Relaxed crystal structures

Ge2S3I2 (P-3), relaxed in r2SCAN+D4:
{"group": "P-3", "cell": {"a": 10.692, "c": 9.514}, "sites": [["Ge", "2d", "1/3", "2/3", 0.0639], ["Ge", "6g", 0.1783, 0.4615, 0.7683], ["S", "6g", 0.1115, 0.6125, 0.6807], ["S", "6g", 0.1648, 0.4448, 1.0008], ["I", "2d", "1/3", "2/3", 0.3262], ["I", "6g", -0.0046, 0.2154, 0.6823]]}

Ge2S3Br2 (P-3), relaxed in r2SCAN+D4:
{"group": "P-3", "cell": {"a": 10.181, "c": 9.186}, "sites": [["Ge", "2d", "1/3", "2/3", 0.061], ["Ge", "6g", 0.1717, 0.4525, 0.7579], ["S", "6g", 0.1003, 0.6095, 0.6671], ["S", "6g", 0.1567, 0.4333, -0.0016], ["Br", "2d", "1/3", "2/3", 0.3094], ["Br", "6g", -0.0036, 0.2166, 0.6756]]}

Ge2H3Br2 (R3), relaxed in r2SCAN+D4:
{"group": "R3", "cell": {"a": 13.677, "c": 5.947}, "sites": [["Ge", "3a", 0, 0, 0], ["Ge", "9b", 0.1431, 0.1922, 0.8992], ["Br", "3a", 0, 0, 0.3944], ["Br", "9b", 0.1324, 0.3134, 0.1573], ["H", "9b", 0.121, 0.2269, 0.6704], ["H", "9b", 0.2617, 0.21, 0.9208]]}

Ge2H3Cl2 (R3), relaxed in r2SCAN+D4:
{"group": "R3", "cell": {"a": 13.091, "c": 5.703}, "sites": [["Ge", "3a", 0, 0, 0], ["Ge", "9b", 0.1322, 0.2051, 0.8891], ["Cl", "3a", 0, 0, 0.386], ["Cl", "9b", 0.1292, 0.3134, 0.1731], ["H", "9b", 0.09, 0.241, 0.6729], ["H", "9b", 0.2597, 0.2341, 0.8711]]}

Ge2H2O3 (R-3), relaxed in r2SCAN+D4:
{"group": "R-3", "cell": {"a": 10.211, "c": 12.887}, "sites": [["Ge", "6c", 0, 0, 0.2199], ["Ge", "18f", 0.2516, 0.2677, 0.0724], ["O", "18f", 0.1795, 0.1393, 0.1769], ["O", "18f", 0.1953, 0.8955, 0.0346], ["H", "6c", 0, 0, 0.3372], ["H", "18f", 0.3848, 0.4159, 0.1056]]}

Ge2H2O3 (Fd-3m), relaxed in r2SCAN+D4:
{"group": "Fd-3m", "origin": 1, "cell": {"a": 11.04}, "sites": [["Ge", "32e", 0.9026, 0.9026, 0.9026], ["O", "48f", 0.1815, 0, 0], ["H", "32e", 0.8243, 0.8243, 0.8243]]}

Ge2H2O3 (Fd-3m), relaxed in r2SCAN+rVV10:
{"group": "Fd-3m", "origin": 1, "cell": {"a": 10.993}, "sites": [["Ge", "32e", 0.9021, 0.9021, 0.9021], ["O", "48f", 0.1823, 0, 0], ["H", "32e", 0.8235, 0.8235, 0.8235]]}

Ge2O3Cl2 (R-3), relaxed in r2SCAN+D4:
{"group": "R-3", "cell": {"a": 11.28, "c": 16.067}, "sites": [["Ge", "6c", 0, 0, 0.2644], ["Ge", "18f", 0.1475, -0.0105, 0.1136], ["O", "18f", 0.1409, -0.0087, 0.2237], ["O", "18f", 0.1505, 0.1405, 0.0795], ["Cl", "6c", 0, 0, 0.3941], ["Cl", "18f", 0.3178, -0.023, 0.0766]]}

Ge2O3Br2 (R-3), relaxed in r2SCAN+D4:
{"group": "R-3", "cell": {"a": 11.738, "c": 16.507}, "sites": [["Ge", "6c", 0, 0, 0.2585], ["Ge", "18f", 0.144, -0.0072, 0.1114], ["O", "18f", 0.136, -0.0075, 0.2188], ["O", "18f", 0.1432, 0.1363, 0.0785], ["Br", "6c", 0, 0, 0.394], ["Br", "18f", 0.3221, -0.016, 0.0739]]}

Ge2O3Cl2 (R-3), relaxed in r2SCAN+rVV10:
{"group": "R-3", "cell": {"a": 11.159, "c": 15.956}, "sites": [["Ge", "6c", 0, 0, 0.2641], ["Ge", "18f", 0.1501, -0.0091, 0.1123], ["O", "18f", 0.1436, -0.0069, 0.2232], ["O", "18f", 0.1516, 0.1429, 0.0781], ["Cl", "6c", 0, 0, 0.3948], ["Cl", "18f", 0.3231, -0.0206, 0.0757]]}

Ge2O3Cl2 (Ccc2), relaxed in r2SCAN+D4:
{"group": "Ccc2", "cell": {"a": 7.02, "b": 17.738, "c": 4.999}, "sites": [["Ge", "8d", 0.1328, 0.1695, 0], ["O", "8d", 0.0906, 0.1692, 0.3438], ["O", "4c", 0.25, 0.25, 0.8931], ["Cl", "8d", 0.296, 0.0743, 0.8962]]}

Ge2O3Cl2 (R-3), relaxed in r2SCAN+D4:
{"group": "R-3", "cell": {"a": 10.395, "c": 17.624}, "sites": [["Ge", "6c", 0, 0, 0.1575], ["Ge", "18f", 0.2313, 0.2686, 0.0527], ["O", "18f", 0.1737, 0.1375, 0.1255], ["O", "18f", 0.2098, 0.9138, 0.0237], ["Cl", "6c", 0, 0, 0.2765], ["Cl", "18f", 0.4038, 0.471, 0.0944]]}
